Relaxed structures from a DFT study of Zr on Mg's site in MgZn7Se8 (F-43m)

They can include metastable forms and reference structures, such as a clean host or a free molecule. Learned potentials proposed many of the starting structures, and made any amorphous part.

A periodic cell (3 Mg, 32 Se, 28 Zn and 1 Zr atoms, charge +1, net moment 1 μB), relaxed in HSE06:
64
Lattice="0 11.4043 0 -11.4043 0 0 0 0 11.4043" pbc="T T T"
Zn -2.907 2.885 0.031
Zn -8.508 8.503 0.028
Zn -5.704 11.394 0
Se -4.289 1.422 1.428
Se -1.424 4.27 1.418
Se -9.981 7.121 1.418
Se -7.116 9.968 1.425
Se -9.885 1.481 1.48
Se -7.143 4.258 1.458
Se -4.245 7.15 1.461
Se -1.5 9.937 1.458
Zn -2.895 0.023 2.885
Zn -5.703 2.856 2.86
Zn -0.036 2.87 2.879
Zn -8.554 5.697 2.851
Zn -2.849 5.696 2.853
Zn -11.375 8.526 2.868
Zn -5.702 8.536 2.86
Zn -8.507 11.367 2.891
Se -9.949 4.239 4.239
Se -1.451 7.161 4.238
Se -4.247 9.934 4.249
Se -1.423 1.413 4.275
Se -7.151 1.458 4.254
Se -4.267 4.274 4.274
Se -7.13 7.122 4.275
Se -9.98 9.975 4.273
Zn -8.558 2.845 5.704
Zn -2.847 2.847 5.701
Mg -11.4 5.704 5.696
Zn -5.702 5.694 5.7
Zn -8.551 8.544 5.698
Zn -2.851 8.542 5.703
Mg -5.694 11.398 5.694
Zn -0.001 11.391 5.702
Se -9.98 1.415 7.126
Se -4.25 1.459 7.146
Se -7.134 4.273 7.123
Se -4.27 7.12 7.121
Se -7.143 9.937 7.14
Se -1.423 9.975 7.126
Se -1.448 4.242 7.157
Se -9.947 7.158 7.158
Zn -8.502 0.019 8.507
Zn -11.378 2.867 8.528
Zn -5.707 2.854 8.542
Zn -8.555 5.693 8.549
Zn -2.85 5.695 8.547
Zn -5.702 8.536 8.539
Zn -0.034 8.517 8.528
Zn -2.903 11.364 8.513
Se -1.524 1.471 9.926
Se -4.253 4.253 9.937
Se -7.15 7.144 9.937
Se -9.888 9.918 9.92
Se -7.116 1.422 9.971
Se -9.979 4.27 9.978
Se -1.423 7.12 9.979
Se -4.289 9.967 9.974
Zr -11.389 0.011 11.39
Zn -8.499 2.89 11.374
Mg -5.694 5.708 11.4
Zn -0.002 5.694 11.403
Zn -2.891 8.511 11.371

A periodic cell (3 Mg, 32 Se, 28 Zn and 1 Zr atoms, net moment 2 μB), relaxed in HSE06:
64
Lattice="0 11.4043 0 -11.4043 0 0 0 0 11.4043" pbc="T T T"
Zr 0 11.403 0.002
Se -4.275 1.426 1.421
Se -1.423 4.276 1.422
Se -9.974 7.127 1.421
Se -7.125 9.978 1.422
Se -9.89 1.511 1.503
Se -7.141 4.261 1.459
Se -4.256 7.146 1.46
Se -1.514 9.888 1.509
Zn -5.698 2.849 2.849
Zn -8.552 5.703 2.849
Zn -2.849 5.696 2.848
Zn -5.706 8.551 2.849
Zn -8.528 0.002 2.871
Zn -2.876 0.001 2.873
Zn -11.4 2.872 2.872
Zn -11.4 8.527 2.872
Se -1.422 1.426 4.272
Se -7.142 1.462 4.258
Se -9.939 4.259 4.257
Se -4.271 4.275 4.27
Se -7.125 7.129 4.271
Se -1.461 7.147 4.255
Se -4.255 9.939 4.255
Se -9.974 9.979 4.272
Zn -8.552 2.849 5.707
Zn -2.849 2.848 5.696
Mg -11.402 5.704 5.698
Zn -5.699 5.7 5.697
Zn -8.552 8.551 5.695
Zn -2.849 8.552 5.706
Mg -5.698 11.401 5.698
Zn 0.001 11.401 5.701
Se -9.974 1.426 7.125
Se -4.258 1.462 7.142
Se -7.124 4.276 7.123
Se -1.46 4.259 7.142
Se -9.939 7.145 7.142
Se -4.273 7.128 7.124
Se -7.142 9.94 7.141
Se -1.422 9.978 7.125
Zn -2.873 0 8.53
Zn -11.403 2.873 8.527
Zn -11.401 8.529 8.53
Zn -5.698 8.55 8.55
Zn -8.527 11.401 8.527
Zn -5.707 2.849 8.551
Zn -8.551 5.694 8.55
Zn -2.851 5.702 8.55
Se -1.505 1.509 9.893
Se -4.257 4.259 9.938
Se -7.142 7.144 9.938
Se -9.893 9.897 9.894
Se -7.125 1.425 9.973
Se -9.975 4.276 9.973
Se -1.422 7.126 9.973
Se -4.275 9.979 9.973
Zn -8.525 2.876 11.401
Zn -2.874 2.872 11.4
Mg -5.698 5.704 11.4
Zn 0.001 5.7 11.402
Zn -8.529 8.529 11.4
Zn -2.876 8.525 11.396
Zn -5.702 11.401 11.402

A periodic cell (4 Mg, 32 Se and 28 Zn atoms), relaxed in DD-RSH-CAM:
64
Lattice="0 11.4043 0 -11.4043 0 0 0 0 11.4043" pbc="T T T"
Zn -2.853 2.849 0.003
Zn -8.553 2.851 0.001
Zn -0.001 5.701 0.001
Zn -8.555 8.552 0.003
Zn -2.851 8.553 0.001
Zn -5.703 11.403 0.001
Se -4.276 1.426 1.426
Se -7.149 4.255 1.447
Se -1.425 4.277 1.425
Se -9.978 7.128 1.426
Se -7.127 9.979 1.425
Se -1.447 9.957 1.447
Se -9.953 1.451 1.451
Se -4.251 7.153 1.451
Zn -0.003 2.849 2.853
Zn -5.703 2.851 2.851
Zn -8.553 5.701 2.851
Zn -2.853 5.699 2.853
Zn -5.705 8.552 2.853
Zn -0.001 8.553 2.851
Zn -8.555 11.402 2.853
Zn -2.851 11.403 2.851
Se -1.426 1.426 4.276
Se -7.153 1.451 4.251
Se -9.953 4.251 4.251
Se -4.276 4.276 4.276
Se -7.128 7.128 4.276
Se -1.451 7.153 4.251
Se -9.978 9.979 4.276
Se -4.251 9.953 4.251
Mg -5.699 0.003 5.699
Zn -8.555 2.849 5.705
Zn -2.851 2.851 5.703
Mg -11.401 5.705 5.699
Zn -5.703 5.701 5.703
Zn -8.553 8.553 5.703
Zn -2.853 8.552 5.705
Zn -0.001 11.403 5.703
Se -9.978 1.426 7.128
Se -7.128 4.277 7.127
Se -1.447 4.255 7.149
Se -4.276 7.128 7.128
Se -7.149 9.957 7.149
Se -1.425 9.979 7.127
Se -4.251 1.451 7.153
Se -9.953 7.153 7.153
Zn -5.705 2.849 8.555
Zn -0.001 2.851 8.553
Zn -8.555 5.699 8.555
Zn -2.851 5.701 8.553
Zn -5.703 8.553 8.553
Zn -0.003 8.552 8.555
Zn -8.553 11.403 8.553
Zn -2.853 11.402 8.555
Se -7.128 1.426 9.979
Se -1.451 1.451 9.953
Se -9.978 4.276 9.979
Se -4.251 4.251 9.953
Se -1.426 7.128 9.979
Se -7.153 7.153 9.953
Se -9.953 9.953 9.953
Se -4.276 9.979 9.979
Mg -11.401 0.003 11.401
Mg -5.699 5.705 11.401

A periodic cell (3 Mg, 32 Se, 28 Zn and 1 Zr atoms, charge +2), relaxed in DD-RSH-CAM:
64
Lattice="0 11.4043 0 -11.4043 0 0 0 0 11.4043" pbc="T T T"
Zn -0.001 5.695 0
Zn -5.705 11.4 -0.001
Zn -2.921 2.912 0.065
Zn -8.49 8.483 0.064
Se -4.287 1.42 1.422
Se -7.144 4.258 1.448
Se -1.424 4.281 1.422
Se -9.981 7.115 1.421
Se -7.12 9.979 1.421
Se -1.428 9.975 1.427
Se -9.945 1.458 1.466
Se -4.244 7.158 1.453
Zn -2.907 0.061 2.905
Zn -5.704 2.86 2.857
Zn -0.07 2.912 2.919
Zn -8.544 5.696 2.856
Zn -2.858 5.704 2.858
Zn -11.34 8.497 2.903
Zn -5.701 8.543 2.857
Zn -8.49 11.337 2.916
Se -1.454 7.158 4.243
Se -4.245 9.945 4.244
Se -1.424 1.419 4.286
Se -7.15 1.457 4.251
Se -9.947 4.251 4.25
Se -4.272 4.275 4.273
Se -7.126 7.127 4.271
Se -9.98 9.978 4.285
Mg -5.691 0.002 5.69
Zn -8.548 2.854 5.702
Zn -2.857 2.859 5.705
Mg -11.4 5.71 5.691
Zn -5.701 5.699 5.701
Zn -8.541 8.543 5.703
Zn -2.858 8.543 5.699
Zn 0 11.4 5.704
Se -9.98 1.42 7.118
Se -4.251 1.456 7.15
Se -7.126 4.271 7.124
Se -1.447 4.257 7.144
Se -9.944 7.149 7.15
Se -4.272 7.127 7.125
Se -7.143 9.953 7.142
Se -1.421 9.978 7.118
Zn -8.489 0.054 8.488
Zn -11.344 2.911 8.489
Zn -5.705 2.853 8.546
Zn -8.544 5.695 8.544
Zn -2.858 5.696 8.542
Zn -5.703 8.542 8.541
Zn -0.065 8.481 8.489
Zn -2.917 11.334 8.489
Se -1.466 1.458 9.944
Se -4.253 4.251 9.944
Se -7.151 7.149 9.943
Se -9.945 9.935 9.944
Se -7.12 1.42 9.979
Se -9.979 4.283 9.979
Se -1.422 7.114 9.98
Se -4.285 9.977 9.98
Zn -8.489 2.911 11.345
Zn -2.903 8.497 11.34
Zr -11.38 0.02 11.38
Mg -5.692 5.71 11.399

A periodic cell (3 Mg, 32 Se, 28 Zn and 1 Zr atoms, charge +1, net moment 1 μB), relaxed in DD-RSH-CAM:
64
Lattice="0 11.4043 0 -11.4043 0 0 0 0 11.4043" pbc="T T T"
Zn -2.911 2.89 0.031
Zn -8.504 8.498 0.028
Zn -5.704 11.394 0
Se -4.289 1.421 1.428
Se -1.424 4.269 1.419
Se -9.982 7.121 1.418
Se -7.118 9.967 1.426
Se -9.88 1.482 1.482
Se -7.134 4.267 1.453
Se -4.253 7.142 1.458
Se -1.503 9.937 1.459
Zn -2.898 0.023 2.889
Zn -5.703 2.857 2.86
Zn -0.034 2.873 2.882
Zn -8.554 5.697 2.85
Zn -2.848 5.696 2.853
Zn -11.377 8.524 2.869
Zn -5.702 8.536 2.86
Zn -8.503 11.367 2.895
Se -9.954 4.247 4.247
Se -1.447 7.153 4.246
Se -1.423 1.413 4.275
Se -7.143 1.454 4.262
Se -4.266 4.273 4.275
Se -7.131 7.121 4.275
Se -4.255 9.937 4.257
Se -9.981 9.974 4.273
Zn -8.559 2.845 5.704
Zn -2.846 2.848 5.701
Mg -11.399 5.705 5.695
Zn -5.702 5.694 5.7
Zn -8.551 8.543 5.698
Zn -2.85 8.541 5.703
Mg -5.693 11.399 5.693
Zn -0.001 11.391 5.702
Se -9.981 1.414 7.127
Se -4.258 1.455 7.139
Se -7.135 4.272 7.124
Se -1.443 4.251 7.147
Se -4.269 7.12 7.121
Se -7.134 9.941 7.131
Se -1.423 9.973 7.128
Se -9.952 7.15 7.151
Zn -8.498 0.019 8.502
Zn -11.381 2.87 8.525
Zn -5.707 2.854 8.542
Zn -8.556 5.693 8.548
Zn -2.849 5.696 8.546
Zn -5.702 8.536 8.539
Zn -0.031 8.515 8.525
Zn -2.907 11.363 8.508
Se -1.529 1.473 9.925
Se -4.261 4.26 9.941
Se -7.143 7.136 9.941
Se -9.884 9.916 9.919
Se -7.117 1.421 9.971
Se -9.98 4.269 9.978
Se -1.422 7.12 9.979
Se -4.289 9.967 9.974
Zr -11.39 0.012 11.389
Zn -8.495 2.895 11.374
Mg -5.692 5.709 11.399
Zn -0.002 5.694 11.403
Zn -2.894 8.507 11.372

A periodic cell (3 Mg, 32 Se, 28 Zn and 1 Zr atoms, net moment 2 μB), relaxed in DD-RSH-CAM:
64
Lattice="0 11.4043 0 -11.4043 0 0 0 0 11.4043" pbc="T T T"
Zr 0.001 -0.001 0.002
Zn -8.524 2.879 0
Se -4.275 1.426 1.423
Se -1.421 4.274 1.42
Se -9.976 7.128 1.423
Se -7.128 9.98 1.422
Se -9.889 1.515 1.509
Se -7.134 4.267 1.46
Se -4.261 7.139 1.461
Se -1.517 9.887 1.515
Zn -2.847 5.687 2.849
Zn -5.713 8.549 2.849
Zn -8.526 0.004 2.876
Zn -2.88 0.001 2.878
Zn -11.399 2.878 2.878
Zn -5.691 2.853 2.854
Zn -8.55 5.707 2.852
Zn -11.401 8.525 2.876
Se -1.422 1.424 4.27
Se -7.134 1.463 4.266
Se -9.939 4.266 4.267
Se -4.271 4.278 4.273
Se -7.123 7.126 4.273
Se -1.46 7.139 4.261
Se -4.262 9.939 4.263
Se -9.975 9.978 4.27
Zn -2.849 2.849 5.687
Zn -8.548 2.851 5.716
Mg -11.402 5.705 5.699
Zn -5.697 5.701 5.695
Zn -8.55 8.548 5.686
Zn -2.846 8.55 5.714
Mg -5.697 11.403 5.698
Zn 0 11.398 5.699
Se -9.978 1.424 7.125
Se -4.262 1.461 7.133
Se -7.12 4.281 7.119
Se -1.457 4.263 7.132
Se -9.94 7.14 7.134
Se -4.273 7.125 7.12
Se -7.138 9.942 7.133
Se -1.422 9.98 7.129
Zn -2.877 0.002 8.528
Zn -5.713 2.849 8.544
Zn 0.001 2.877 8.525
Zn -8.55 5.687 8.544
Zn -2.851 5.703 8.543
Zn -11.4 8.526 8.528
Zn -5.695 8.545 8.542
Zn -8.525 11.403 8.524
Se -1.508 1.513 9.891
Se -4.267 4.265 9.937
Se -7.137 7.136 9.938
Se -9.89 9.895 9.89
Se -7.126 1.426 9.976
Se -9.975 4.276 9.975
Se -1.426 7.127 9.972
Se -4.275 9.975 9.971
Zn -2.879 2.877 11.4
Mg -5.698 5.705 11.401
Zn -0.001 5.701 11.402
Zn -8.526 8.525 11.4
Zn -2.878 8.525 11.399
Zn -5.7 11.399 11.402
